Relaxed crystal structures

Nb3Co3Sb4 (I-43d), relaxed in r2SCAN:
{"group": "I-43d", "cell": {"a": 8.848}, "sites": [["Nb", "12a", 0.375, 0, 0.25], ["Co", "12b", 0.875, 0, 0.25], ["Sb", "16c", 0.0834, 0.0834, 0.0834]]}

Ti3Ni3Sb4 (I-43d), relaxed in r2SCAN:
{"group": "I-43d", "cell": {"a": 8.87}, "sites": [["Ti", "12a", 0.375, 0, 0.25], ["Ni", "12b", 0.875, 0, 0.25], ["Sb", "16c", 0.0815, 0.0815, 0.0815]]}

Pa3Co3Sb4 (I-43d), relaxed in r2SCAN:
{"group": "I-43d", "cell": {"a": 9.318}, "sites": [["Pa", "12a", 0.375, 0, 0.25], ["Co", "12b", 0.875, 0, 0.25], ["Sb", "16c", 0.0815, 0.0815, 0.0815]]}

Pa3Ir3Sb4 (I-43d), relaxed in r2SCAN:
{"group": "I-43d", "cell": {"a": 9.646}, "sites": [["Pa", "12a", 0.375, 0, 0.25], ["Ir", "12b", 0.875, 0, 0.25], ["Sb", "16c", 0.0864, 0.0864, 0.0864]]}

U3Fe3Sb4 (I-43d), relaxed in r2SCAN:
{"group": "I-43d", "cell": {"a": 9.528}, "sites": [["U", "12a", 0.375, 0, 0.25], ["Fe", "12b", 0.875, 0, 0.25], ["Sb", "16c", 0.0797, 0.0797, 0.0797]]}

U3Os3Sb4 (I-42d), relaxed in r2SCAN:
{"group": "I-42d", "cell": {"a": 9.692, "c": 9.618}, "sites": [["U", "4a", 0, 0, 0], ["U", "8d", 0.3876, 0.25, 0.125], ["Os", "4b", 0, 0, 0.5], ["Os", "8d", 0.8712, 0.25, 0.125], ["Sb", "16e", 0.0807, 0.1704, 0.2901]]}

Zr3Co3Sb4 (Fdd2), relaxed in r2SCAN:
{"group": "Fdd2", "cell": {"a": 12.628, "b": 13.096, "c": 9.182}, "sites": [["Zr", "8a", 0, 0, 0], ["Zr", "16b", 0.0557, 0.1817, 0.6549], ["Co", "8a", 0, 0, 0.5242], ["Co", "16b", 0.0699, 0.3085, 0.3902], ["Sb", "16b", 0.0603, 0.1218, 0.3339], ["Sb", "16b", 0.1198, 0.2043, 0.9752]]}
